Relaxed structures from a DFT study of CO2 adsorbed on dried amorphous SiO2, with strained, exposed Si and 1.4 free OH per nm²

They can include metastable forms and reference structures, such as a clean host or a free molecule. Learned potentials proposed many of the starting structures, and made any amorphous part.

A slab (CH8O60Si29), relaxed in r2SCAN+rVV10 with the first 34 atoms held:
98
Lattice="12.0481 0 0 -0.1842 12.0409 0 0 0 27" pbc="T T F"
H 6.495 8.504 5
H 1.397 2.37 5.221
H 5.891 4.253 5.189
H 11.44 11.547 5.236
O 0.269 11.591 5.618
O 0.771 2.226 5.933
O 8.161 3.645 6.092
H 10.633 4.226 6.212
Si 6.606 3.958 6.436
Si 6.571 8.685 6.449
Si 0.771 0.764 6.654
O 7.192 10.182 6.744
H 2.94 4.14 6.884
Si 9.444 3.98 7.027
O 5.941 2.668 7.147
O 7.549 7.546 7.092
O 5.076 8.57 7.086
O 2.237 0.405 7.21
O 6.488 5.182 7.481
O 9.145 0.083 7.704
O 11.695 0.874 7.784
O 9.067 5.368 7.81
O 3.884 10.753 7.875
O 9.703 2.679 7.951
Si 7.654 6.183 7.968
Si 7.948 10.878 8
Si 3.326 0.06 8.346
Si 10.2 1.178 8.301
Si 4.285 9.267 8.312
O 8.806 9.659 8.647
O 2.967 8.441 8.835
O 6.863 11.426 9.101
O 5.329 9.28 9.562
O 2.308 11.819 9.685
Si 2.974 4.298 8.351
O 3.063 5.89 8.524
Si 5.34 2.508 8.635
O 4.485 1.142 8.654
O 4.333 3.703 8.982
O 1.744 3.652 9.213
O 7.398 6.4 9.556
Si 2.854 7.043 9.604
O 6.584 2.663 9.657
O 10.476 1.081 9.869
O 1.393 6.807 10.27
Si 9.105 9.529 10.281
O 9.175 3.253 10.518
Si 7.744 2.52 10.748
O 4.086 7.122 10.673
O 10.519 10.17 10.735
Si 7.072 11.63 10.679
O 8.123 0.942 10.825
Si 1.368 3.332 10.769
O 9.011 7.997 10.79
Si 10.456 2.306 10.915
O 11.809 3.168 10.887
Si 7.739 7.006 11.019
Si 5.047 8.423 10.956
O 7.947 10.339 11.086
Si 2.029 0.3 11.16
O 2.087 1.94 11.231
O 6.444 7.855 11.521
O 0.312 11.918 11.494
O 5.797 11.946 11.641
O 1.761 4.646 11.686
Si 1.184 6.186 11.758
O 4.552 3.907 11.87
O 4.317 9.396 12.009
Si 11.338 10.766 12.012
O 7.275 2.96 12.203
O 8.054 5.885 12.152
O 10.196 1.614 12.333
O 11.722 6.144 12.346
O 2.824 11.645 12.254
C 4.694 4.759 12.638
O 0.226 9.565 12.564
O 1.937 7.316 12.68
Si 3.614 10.446 13.022
O 10.269 11.347 13.149
Si 9.342 0.533 13.238
Si 6.265 0.097 13.275
O 7.702 11.742 13.302
O 4.84 5.607 13.422
Si 1.203 8.589 13.421
Si 7.562 2.648 13.77
Si 8.268 5.71 13.776
O 2.477 9.566 13.867
O 4.858 11.188 13.858
O 6.268 1.591 13.994
Si 11.411 6.362 13.954
O 9.809 6.128 14.123
O 8.843 1.747 14.277
O 7.832 4.181 14.287
O 0.097 7.792 14.372
H 6.423 6.678 14.539
O 7.376 6.771 14.601
O 0.132 5.258 14.86
H 11.74 4.418 15

A slab (CH8O60Si29), relaxed in r2SCAN+rVV10 with the first 34 atoms held:
98
Lattice="12.0481 0 0 -0.1842 12.0409 0 0 0 27" pbc="T T F"
H 6.495 8.504 5
H 1.397 2.37 5.221
H 5.891 4.253 5.189
H 11.44 11.547 5.236
O 0.269 11.591 5.618
O 0.771 2.226 5.933
O 8.161 3.645 6.092
H 10.633 4.226 6.212
Si 6.606 3.958 6.436
Si 6.571 8.685 6.449
Si 0.771 0.764 6.654
O 7.192 10.182 6.744
H 2.94 4.14 6.884
Si 9.444 3.98 7.027
O 5.941 2.668 7.147
O 7.549 7.546 7.092
O 5.076 8.57 7.086
O 2.237 0.405 7.21
O 6.488 5.182 7.481
O 9.145 0.083 7.704
O 11.695 0.874 7.784
O 9.067 5.368 7.81
O 3.884 10.753 7.875
O 9.703 2.679 7.951
Si 7.654 6.183 7.968
Si 7.948 10.878 8
Si 3.326 0.06 8.346
Si 10.2 1.178 8.301
Si 4.285 9.267 8.312
O 8.806 9.659 8.647
O 2.967 8.441 8.835
O 6.863 11.426 9.101
O 5.329 9.28 9.562
O 2.308 11.819 9.685
Si 2.984 4.293 8.356
O 3.075 5.885 8.525
Si 5.343 2.503 8.634
O 4.485 1.141 8.65
O 4.34 3.697 9.006
O 1.75 3.638 9.203
O 6.601 2.63 9.64
O 7.391 6.403 9.553
Si 2.861 7.041 9.605
O 10.46 1.073 9.87
O 1.402 6.797 10.269
Si 9.107 9.525 10.276
O 9.17 3.24 10.545
O 4.09 7.126 10.673
O 10.523 10.164 10.72
Si 7.067 11.62 10.683
Si 7.734 2.514 10.76
Si 1.372 3.32 10.762
O 9.007 7.995 10.787
O 8.116 0.933 10.877
Si 10.459 2.295 10.922
O 11.811 3.158 10.872
Si 7.733 7.005 11.015
Si 5.046 8.425 10.955
O 7.95 10.334 11.084
Si 2.03 0.291 11.163
O 2.088 1.931 11.229
O 6.445 7.862 11.532
O 0.314 11.903 11.497
O 5.787 11.92 11.642
O 1.779 4.628 11.673
Si 1.2 6.164 11.754
O 4.306 9.394 12.003
Si 11.333 10.753 12.006
O 8.071 5.897 12.15
O 7.209 2.981 12.186
O 10.225 1.591 12.338
O 11.735 6.115 12.339
O 2.827 11.641 12.256
O 0.207 9.541 12.558
O 1.938 7.301 12.68
Si 3.604 10.434 13.026
O 10.245 11.322 13.131
Si 9.322 0.519 13.214
Si 6.253 0.074 13.277
O 7.687 11.705 13.32
O 4.789 5.259 13.385
Si 1.196 8.575 13.416
Si 7.519 2.648 13.746
Si 8.268 5.678 13.764
C 4.607 6.272 13.921
Si 11.416 6.341 13.942
O 2.453 9.567 13.859
O 4.851 11.165 13.865
O 6.246 1.573 13.979
O 9.808 6.13 14.109
O 8.808 1.745 14.227
O 7.845 4.165 14.278
O 0.092 7.773 14.366
O 4.408 7.284 14.452
O 7.262 6.621 14.613
H 7.389 7.572 14.597
O 0.13 5.241 14.859
H 11.77 4.379 14.955

A slab (CH8O60Si29), relaxed in r2SCAN+rVV10 with the first 34 atoms held:
98
Lattice="12.0481 0 0 -0.1842 12.0409 0 0 0 27" pbc="T T F"
H 6.495 8.504 5
H 1.397 2.37 5.221
H 5.891 4.253 5.189
H 11.44 11.547 5.236
O 0.269 11.591 5.618
O 0.771 2.226 5.933
O 8.161 3.645 6.092
H 10.633 4.226 6.212
Si 6.606 3.958 6.436
Si 6.571 8.685 6.449
Si 0.771 0.764 6.654
O 7.192 10.182 6.744
H 2.94 4.14 6.884
Si 9.444 3.98 7.027
O 5.941 2.668 7.147
O 7.549 7.546 7.092
O 5.076 8.57 7.086
O 2.237 0.405 7.21
O 6.488 5.182 7.481
O 9.145 0.083 7.704
O 11.695 0.874 7.784
O 9.067 5.368 7.81
O 3.884 10.753 7.875
O 9.703 2.679 7.951
Si 7.654 6.183 7.968
Si 7.948 10.878 8
Si 3.326 0.06 8.346
Si 10.2 1.178 8.301
Si 4.285 9.267 8.312
O 8.806 9.659 8.647
O 2.967 8.441 8.835
O 6.863 11.426 9.101
O 5.329 9.28 9.562
O 2.308 11.819 9.685
Si 2.981 4.298 8.354
O 3.081 5.89 8.518
Si 5.341 2.505 8.633
O 4.485 1.141 8.651
O 4.332 3.694 9.008
O 1.743 3.658 9.208
O 6.594 2.645 9.644
O 7.397 6.403 9.553
Si 2.867 7.04 9.603
O 10.47 1.082 9.87
O 1.412 6.786 10.274
Si 9.11 9.527 10.278
O 9.173 3.249 10.538
O 4.096 7.124 10.67
O 10.525 10.168 10.726
Si 7.072 11.625 10.681
Si 7.738 2.518 10.752
Si 1.373 3.326 10.765
O 9.015 7.996 10.785
O 8.121 0.939 10.852
Si 10.46 2.303 10.921
O 11.814 3.167 10.886
Si 7.741 7.006 11.016
Si 5.053 8.421 10.956
O 7.953 10.339 11.085
Si 2.03 0.295 11.161
O 2.099 1.936 11.215
O 6.452 7.861 11.522
O 0.313 11.917 11.496
O 5.792 11.933 11.64
O 1.798 4.624 11.691
Si 1.214 6.167 11.764
O 4.318 9.391 12.012
Si 11.337 10.762 12.009
O 8.073 5.884 12.14
O 7.218 2.97 12.186
O 10.214 1.604 12.337
O 11.749 6.113 12.347
O 2.826 11.639 12.252
O 0.226 9.559 12.559
O 1.949 7.31 12.685
Si 3.611 10.44 13.022
O 10.256 11.336 13.138
Si 9.33 0.526 13.224
Si 6.259 0.082 13.275
O 7.692 11.725 13.311
Si 1.203 8.582 13.416
Si 7.534 2.653 13.747
O 4.658 4.366 13.76
Si 8.275 5.697 13.76
C 3.862 3.532 13.916
Si 11.419 6.348 13.947
O 2.474 9.56 13.867
O 4.853 11.179 13.862
O 6.245 1.585 13.983
O 3.07 2.703 14.08
O 9.815 6.124 14.112
O 8.815 1.748 14.243
O 7.846 4.173 14.273
O 0.096 7.783 14.364
H 6.421 6.578 14.617
O 7.364 6.747 14.584
O 0.145 5.256 14.866
H 11.791 4.39 14.964

A slab (CH8O60Si29), relaxed in r2SCAN+rVV10 with the first 34 atoms held:
98
Lattice="12.0481 0 0 -0.1842 12.0409 0 0 0 27" pbc="T T F"
H 6.495 8.504 5
H 1.397 2.37 5.221
H 5.891 4.253 5.189
H 11.44 11.547 5.236
O 0.269 11.591 5.618
O 0.771 2.226 5.933
O 8.161 3.645 6.092
H 10.633 4.226 6.212
Si 6.606 3.958 6.436
Si 6.571 8.685 6.449
Si 0.771 0.764 6.654
O 7.192 10.182 6.744
H 2.94 4.14 6.884
Si 9.444 3.98 7.027
O 5.941 2.668 7.147
O 7.549 7.546 7.092
O 5.076 8.57 7.086
O 2.237 0.405 7.21
O 6.488 5.182 7.481
O 9.145 0.083 7.704
O 11.695 0.874 7.784
O 9.067 5.368 7.81
O 3.884 10.753 7.875
O 9.703 2.679 7.951
Si 7.654 6.183 7.968
Si 7.948 10.878 8
Si 3.326 0.06 8.346
Si 10.2 1.178 8.301
Si 4.285 9.267 8.312
O 8.806 9.659 8.647
O 2.967 8.441 8.835
O 6.863 11.426 9.101
O 5.329 9.28 9.562
O 2.308 11.819 9.685
Si 2.998 4.293 8.356
O 3.08 5.885 8.521
O 4.481 1.142 8.65
Si 5.347 2.496 8.631
O 4.357 3.7 9.01
O 1.769 3.632 9.204
O 6.62 2.583 9.621
O 7.39 6.402 9.552
Si 2.864 7.039 9.603
O 10.442 1.067 9.871
O 1.407 6.789 10.271
Si 9.114 9.514 10.271
O 9.166 3.229 10.561
O 4.097 7.118 10.665
O 10.539 10.147 10.694
Si 7.068 11.607 10.687
Si 7.729 2.507 10.766
O 11.815 3.159 10.842
Si 1.377 3.319 10.759
O 9.014 7.986 10.783
O 8.115 0.923 10.945
Si 10.467 2.293 10.922
Si 7.732 7.005 11.015
Si 5.046 8.418 10.956
O 7.968 10.334 11.085
Si 2.025 0.289 11.161
O 2.088 1.928 11.234
O 6.454 7.878 11.519
O 0.306 11.906 11.481
O 5.782 11.891 11.639
O 1.778 4.623 11.677
Si 1.198 6.161 11.758
O 4.294 9.38 12.007
Si 11.327 10.753 11.983
O 8.053 5.891 12.144
O 7.152 3.008 12.159
O 10.267 1.593 12.342
O 11.73 6.106 12.338
O 2.812 11.629 12.258
O 0.202 9.558 12.566
O 1.925 7.305 12.682
Si 3.591 10.422 13.024
O 10.211 11.316 13.084
Si 9.299 0.532 13.174
Si 6.24 0.059 13.274
O 7.672 11.688 13.346
Si 1.179 8.572 13.416
Si 7.473 2.662 13.716
Si 8.232 5.686 13.766
O 6.215 1.569 13.948
Si 11.391 6.333 13.938
O 2.449 9.551 13.868
O 4.838 11.153 13.866
O 9.789 6.097 14.102
O 8.774 1.77 14.161
O 7.779 4.172 14.265
O 0.06 7.776 14.357
O 7.242 6.646 14.601
H 7.51 7.564 14.692
O 8.872 9.051 14.816
O 0.114 5.249 14.865
H 11.749 4.391 14.982
C 9.118 10.052 15.35
O 9.362 11.045 15.896

A slab (CH8O60Si29), relaxed in r2SCAN+rVV10 with the first 34 atoms held:
98
Lattice="12.0481 0 0 -0.1842 12.0409 0 0 0 27" pbc="T T F"
H 6.495 8.504 5
H 1.397 2.37 5.221
H 5.891 4.253 5.189
H 11.44 11.547 5.236
O 0.269 11.591 5.618
O 0.771 2.226 5.933
O 8.161 3.645 6.092
H 10.633 4.226 6.212
Si 6.606 3.958 6.436
Si 6.571 8.685 6.449
Si 0.771 0.764 6.654
O 7.192 10.182 6.744
H 2.94 4.14 6.884
Si 9.444 3.98 7.027
O 5.941 2.668 7.147
O 7.549 7.546 7.092
O 5.076 8.57 7.086
O 2.237 0.405 7.21
O 6.488 5.182 7.481
O 9.145 0.083 7.704
O 11.695 0.874 7.784
O 9.067 5.368 7.81
O 3.884 10.753 7.875
O 9.703 2.679 7.951
Si 7.654 6.183 7.968
Si 7.948 10.878 8
Si 3.326 0.06 8.346
Si 10.2 1.178 8.301
Si 4.285 9.267 8.312
O 8.806 9.659 8.647
O 2.967 8.441 8.835
O 6.863 11.426 9.101
O 5.329 9.28 9.562
O 2.308 11.819 9.685
Si 3.052 4.279 8.369
O 4.471 1.14 8.641
Si 5.376 2.457 8.627
O 3.068 5.869 8.574
O 4.432 3.698 9.026
O 1.831 3.584 9.191
O 6.718 2.337 9.528
O 7.325 6.417 9.532
Si 2.835 7.049 9.626
O 10.395 1.075 9.883
O 1.37 6.863 10.301
Si 9.116 9.45 10.264
O 9.121 3.205 10.614
O 11.794 3.222 10.716
Si 1.367 3.34 10.737
O 4.058 7.125 10.697
O 10.566 10.028 10.663
Si 7.064 11.547 10.702
Si 7.702 2.462 10.774
O 8.963 7.927 10.784
Si 10.485 2.321 10.922
Si 5.006 8.433 10.949
Si 7.638 6.996 11.011
O 7.984 10.296 11.076
Si 1.991 0.288 11.152
O 8.169 0.864 11.175
O 1.999 1.925 11.242
O 6.41 7.925 11.524
O 0.303 11.808 11.46
O 1.782 4.667 11.619
O 5.755 11.836 11.599
Si 1.093 6.166 11.748
O 4.214 9.414 11.934
O 6.867 3.015 11.994
Si 11.253 10.722 11.973
O 7.796 5.823 12.099
O 11.603 5.884 12.198
O 2.821 11.699 12.248
O 10.381 1.671 12.373
O 0.052 9.54 12.723
O 1.645 7.308 12.786
Si 9.129 0.599 12.92
O 10.04 11.366 12.872
Si 3.585 10.467 12.975
Si 6.002 12.033 13.259
O 7.59 11.672 13.391
Si 1.191 8.697 13.518
Si 7.126 2.662 13.571
H 11.374 2.95 13.607
Si 11.17 5.154 13.606
O 9.593 4.993 13.721
Si 8.038 5.44 13.675
O 5.977 1.517 13.84
O 8.542 1.908 13.806
O 11.899 3.738 13.816
O 2.479 9.627 13.835
O 4.82 11.086 13.858
O 7.149 4.152 14.199
O 7.732 6.678 14.644
O 11.793 6.155 14.775
H 8.505 7.188 14.935
C 11.455 7.44 14.944
O 0.481 8.252 14.94
O 10.333 7.836 15.11
